Relaxed structures: I-4 ZnAl2Te4(100) on Fd-3m Si(100)

2 cells of ZnAl2Te4(100) on 10 of Si(100), with [010] along [01-2]; the film is strained by +2.6% and +1.1% in the plane and −1.8% along its normal. The learned potential PET-MAD placed the film on the substrate, for up to three pairs of terminations. DFT then relaxed up to 6 Å on each side of the interface, with the rest of the substrate held and the rest of the film rigid, and the same atoms of each slab alone.

The interface (24 Al, 20 H, 170 Si, 48 Te and 12 Zn atoms), relaxed in r2SCAN+rVV10:
274
Lattice="3.8403 11.5209 0 -11.5209 3.8403 0 0 0 56" pbc="T T F"
H -1.918 1.66 7.076
H -9.598 5.5 7.076
H -5.758 5.5 7.076
H -1.918 5.5 7.076
H -9.598 9.34 7.076
H -5.758 9.34 7.076
H -1.917 9.34 7.076
H 1.923 9.34 7.076
H -5.758 13.18 7.076
H -1.918 13.18 7.076
H -9.606 3.691 8.226
H -5.766 3.691 8.226
H -1.926 3.691 8.226
H -9.606 7.531 8.226
H -5.766 7.531 8.226
H -1.926 7.531 8.226
H 1.915 7.531 8.226
H -5.766 11.371 8.226
H -1.926 11.371 8.226
H 1.915 11.371 8.226
Si -5.761 2.223 8.45
Si -1.92 2.223 8.45
Si -9.601 6.063 8.45
Si -5.761 6.063 8.45
Si -1.92 6.063 8.45
Si 1.92 6.063 8.45
Si -5.761 9.904 8.45
Si -1.92 9.904 8.45
Si 1.92 9.904 8.45
Si -5.761 13.744 8.45
Si -3.842 1.896 9.741
Si -0.001 1.895 9.741
Si -7.682 5.736 9.741
Si -3.842 5.736 9.741
Si -0.001 5.736 9.741
Si -7.682 9.576 9.741
Si -3.842 9.576 9.741
Si -0.001 9.576 9.741
Si -7.682 13.416 9.741
Si -3.842 13.416 9.741
Si -7.68 3.818 11.097
Si -3.84 3.818 11.097
Si 0 3.818 11.097
Si -7.68 7.658 11.097
Si -3.84 7.658 11.097
Si 0 7.658 11.097
Si -7.68 11.499 11.097
Si -3.84 11.498 11.097
Si 0 11.498 11.097
Si -7.68 15.339 11.097
Si -9.601 3.842 12.454
Si -5.761 3.842 12.454
Si -1.921 3.842 12.454
Si -9.601 7.683 12.454
Si -5.761 7.683 12.454
Si -1.921 7.683 12.454
Si 1.92 7.683 12.454
Si -5.761 11.523 12.454
Si -1.921 11.523 12.454
Si 1.92 11.523 12.454
Si -5.76 1.92 13.808
Si -1.92 1.92 13.808
Si -9.601 5.76 13.808
Si -5.76 5.76 13.808
Si -1.92 5.76 13.808
Si 1.92 5.76 13.808
Si -5.76 9.601 13.808
Si -1.92 9.601 13.808
Si 1.92 9.601 13.808
Si -5.76 13.441 13.808
Si -3.84 1.92 15.166
Si 0 1.92 15.166
Si -7.681 5.76 15.166
Si -3.84 5.76 15.166
Si 0 5.76 15.166
Si -7.681 9.601 15.166
Si -3.84 9.601 15.166
Si 0 9.601 15.166
Si -7.681 13.441 15.166
Si -3.84 13.441 15.166
Si 0 0 16.524
Si -7.681 3.84 16.524
Si -3.84 3.84 16.524
Si 0 3.84 16.524
Si -7.681 7.681 16.524
Si -3.84 7.681 16.524
Si 0 7.681 16.524
Si -7.681 11.521 16.524
Si -3.84 11.521 16.524
Si 0 11.521 16.524
Si -9.601 3.84 17.881
Si -5.76 3.84 17.881
Si -1.92 3.84 17.881
Si -9.601 7.681 17.881
Si -5.76 7.681 17.881
Si -1.92 7.681 17.881
Si 1.92 7.681 17.881
Si -5.76 11.521 17.881
Si -1.92 11.521 17.881
Si 1.92 11.521 17.881
Si -5.76 1.92 19.239
Si -1.92 1.92 19.239
Si -9.601 5.76 19.239
Si -5.76 5.76 19.239
Si -1.92 5.76 19.239
Si 1.92 5.76 19.239
Si -5.76 9.601 19.239
Si -1.92 9.601 19.239
Si 1.92 9.601 19.239
Si -5.76 13.441 19.239
Si -3.84 1.92 20.597
Si 0 1.92 20.597
Si -7.681 5.76 20.597
Si -3.84 5.76 20.597
Si 0 5.76 20.597
Si -7.681 9.601 20.597
Si -3.84 9.601 20.597
Si 0 9.601 20.597
Si -7.681 13.441 20.597
Si -3.84 13.441 20.597
Si 0 0 21.955
Si -7.681 3.84 21.955
Si -3.84 3.84 21.955
Si 0 3.84 21.955
Si -7.681 7.681 21.955
Si -3.84 7.681 21.955
Si 0 7.681 21.955
Si -7.681 11.521 21.955
Si -3.84 11.521 21.955
Si 0 11.521 21.955
Si -9.601 3.84 23.312
Si -5.76 3.84 23.312
Si -1.92 3.84 23.312
Si -9.601 7.681 23.312
Si -5.76 7.681 23.312
Si -1.92 7.681 23.312
Si 1.92 7.681 23.312
Si -5.76 11.521 23.312
Si -1.92 11.521 23.312
Si 1.92 11.521 23.312
Si -5.76 1.92 24.67
Si -1.92 1.92 24.67
Si -9.601 5.76 24.67
Si -5.76 5.76 24.67
Si -1.92 5.76 24.67
Si 1.92 5.76 24.67
Si -5.76 9.601 24.67
Si -1.92 9.601 24.67
Si 1.92 9.601 24.67
Si -5.76 13.441 24.67
Si -0.025 1.916 26.028
Si -3.815 1.992 26.024
Si -3.816 5.789 25.987
Si -7.693 9.639 26.03
Si 0.01 9.601 25.972
Si -3.853 13.35 25.986
Si 0.004 5.683 26.053
Si -7.69 5.772 26.053
Si -3.837 9.595 26.071
Si -7.695 13.459 26.093
Si -7.755 3.736 27.265
Si 0.029 7.667 27.292
Si 0.059 11.54 27.264
Si -0.095 0.057 27.446
Si -3.785 3.944 27.381
Si -3.753 7.644 27.403
Si -7.7 7.756 27.41
Si -0.027 3.758 27.488
Si -7.72 11.515 27.474
Si -3.841 11.502 27.471
Si -5.812 3.777 28.527
Si -9.638 3.894 28.676
Si -5.702 7.626 28.686
Si -1.788 11.54 28.657
Si -1.784 7.656 28.755
Si 1.825 7.694 28.812
Si -5.794 11.534 28.848
Si 1.801 11.53 28.839
Si -1.954 3.874 28.906
Si -9.592 7.656 28.861
Si -5.067 1.959 29.814
Si -6.461 5.659 29.752
Si -1.188 9.649 29.884
Si 1.155 5.752 29.965
Si -6.18 13.547 30.048
Si -2.669 1.928 30.111
Si -8.925 5.715 30.072
Si -1.256 5.81 30.149
Si -5.526 9.51 30.065
Si 1.398 9.593 30.191
Te -7.931 2.644 31.353
Te -3.329 9.796 31.502
Te -4.894 5.011 31.638
Te -7.246 8.711 31.724
Al -8.051 13.396 31.748
Zn -4.037 2.162 32.179
Zn -2.361 6.228 32.212
Al -9.228 4.843 32.392
Al -4.045 12.053 32.861
Al -5.895 6.912 33.085
Te -6.575 11.654 33.539
Te -11.465 3.894 33.669
Te 1.425 5.554 33.806
Te -2.178 3.6 33.854
Te 0.055 9.411 33.873
Te -1.986 13.09 34.122
Te -3.591 7.56 34.205
Te -7.757 5.627 34.387
Al 0.808 7.452 35.416
Zn -8.954 7.746 35.436
Al -1.149 1.801 35.469
Al -0.979 11.115 35.492
Zn -6.894 13.335 35.507
Al -2.97 5.445 35.574
Te -5.02 4.566 36.87
Te -6.768 8.477 36.886
Te -3.1 10.326 36.87
Te -4.847 14.237 36.886
Te 0.764 2.76 37.05
Te -1.05 6.4 37.029
Te 2.684 8.52 37.05
Te 0.87 12.16 37.029
Zn -3.987 2.665 38.428
Al -9.732 4.594 38.423
Al -5.901 6.51 38.434
Zn -2.067 8.425 38.428
Al -7.812 10.355 38.423
Al -3.981 12.27 38.434
Te -1.967 3.676 39.834
Te 1.701 5.526 39.818
Te -0.047 9.437 39.834
Te 3.621 11.286 39.818
Te -7.77 5.44 39.976
Te -4.037 7.56 39.997
Te -5.85 11.2 39.976
Te -2.116 13.32 39.997
Al -1.1 1.709 41.381
Al -3.011 5.554 41.371
Zn -8.787 7.465 41.375
Al 0.82 7.47 41.381
Al -1.091 11.315 41.371
Zn -6.867 13.225 41.375
Te -5.02 4.566 42.765
Te -6.768 8.477 42.781
Te -3.1 10.326 42.765
Te -4.847 14.237 42.781
Te 0.764 2.76 42.944
Te -1.05 6.4 42.923
Te 2.684 8.52 42.944
Te 0.87 12.16 42.923
Zn -4.02 2.676 44.311
Al -9.718 4.585 44.319
Al -5.921 6.501 44.324
Zn -2.099 8.437 44.311
Al -7.798 10.345 44.319
Al -4.001 12.262 44.324
Te -1.947 3.569 45.684
Te 1.663 5.623 45.676
Te -0.026 9.329 45.684
Te 3.583 11.383 45.676
Te -7.781 5.463 45.904
Te -4.063 7.546 45.938
Te -5.861 11.223 45.904
Te -2.143 13.306 45.938
Al -2.412 5.778 46.885
Al -0.492 11.538 46.885
Zn -9.422 7.253 46.962
Zn -7.502 13.013 46.962
Al -1.03 1.724 47.466
Al 0.89 7.484 47.466
Te -1.096 6.558 48.873
Te 0.824 12.318 48.873
Te 0.815 2.612 48.964
Te 2.735 8.372 48.964

The strained slab of I-4 ZnAl2Te4(100) alone (24 Al, 48 Te and 12 Zn atoms), relaxed in r2SCAN+rVV10:
84
Lattice="3.8403 11.5209 0 -11.5209 3.8403 0 0 0 32" pbc="T T F"
Te -4.899 4.619 6.933
Te -2.978 10.379 6.934
Te -6.917 8.361 7.036
Te -4.998 14.121 7.037
Al -5.858 6.429 8.422
Al -3.938 12.19 8.422
Zn -4.385 3.192 8.929
Zn -2.465 8.952 8.929
Al -9.387 4.033 9.011
Al -7.467 9.793 9.011
Te -1.986 3.647 9.992
Te 1.663 5.538 9.965
Te -0.066 9.408 9.992
Te 3.583 11.298 9.965
Te -7.703 5.528 10.213
Te -4.134 7.458 10.222
Te -5.783 11.288 10.212
Te -2.214 13.218 10.222
Al -1.122 1.713 11.583
Al -2.999 5.526 11.567
Zn -8.839 7.478 11.588
Al 0.798 7.474 11.583
Al -1.079 11.287 11.567
Zn -6.918 13.237 11.588
Te -5.029 4.549 12.966
Te -6.777 8.46 12.982
Te -3.109 10.31 12.966
Te -4.857 14.221 12.982
Te 0.754 2.743 13.145
Te -1.059 6.383 13.124
Te 2.675 8.503 13.145
Te 0.861 12.143 13.124
Zn -3.996 2.648 14.523
Al -9.741 4.578 14.518
Al -5.91 6.493 14.529
Zn -2.076 8.409 14.523
Al -7.821 10.338 14.518
Al -3.99 12.254 14.529
Te -1.977 3.66 15.929
Te 1.691 5.509 15.913
Te -0.056 9.42 15.929
Te 3.611 11.27 15.913
Te -7.78 5.423 16.071
Te -4.046 7.543 16.092
Te -5.859 11.183 16.071
Te -2.126 13.304 16.092
Al -1.11 1.693 17.476
Al -3.021 5.538 17.466
Zn -8.796 7.448 17.471
Al 0.81 7.453 17.476
Al -1.101 11.298 17.466
Zn -6.876 13.209 17.471
Te -5.029 4.549 18.86
Te -6.777 8.46 18.876
Te -3.109 10.31 18.86
Te -4.857 14.221 18.876
Te 0.754 2.743 19.04
Te -1.059 6.383 19.019
Te 2.675 8.503 19.04
Te 0.861 12.143 19.019
Zn -4.029 2.66 20.406
Al -9.727 4.568 20.414
Al -5.931 6.485 20.419
Zn -2.109 8.42 20.406
Al -7.807 10.329 20.414
Al -4.01 12.245 20.419
Te -1.956 3.552 21.78
Te 1.654 5.606 21.771
Te -0.036 9.313 21.78
Te 3.574 11.367 21.771
Te -7.791 5.446 21.999
Te -4.072 7.529 22.033
Te -5.871 11.207 21.999
Te -2.152 13.29 22.033
Al -2.421 5.761 22.98
Al -0.501 11.522 22.98
Zn -9.432 7.236 23.057
Zn -7.512 12.997 23.057
Al -1.04 1.707 23.561
Al 0.88 7.468 23.561
Te -1.105 6.541 24.968
Te 0.815 12.301 24.968
Te 0.805 2.595 25.06
Te 2.725 8.356 25.06
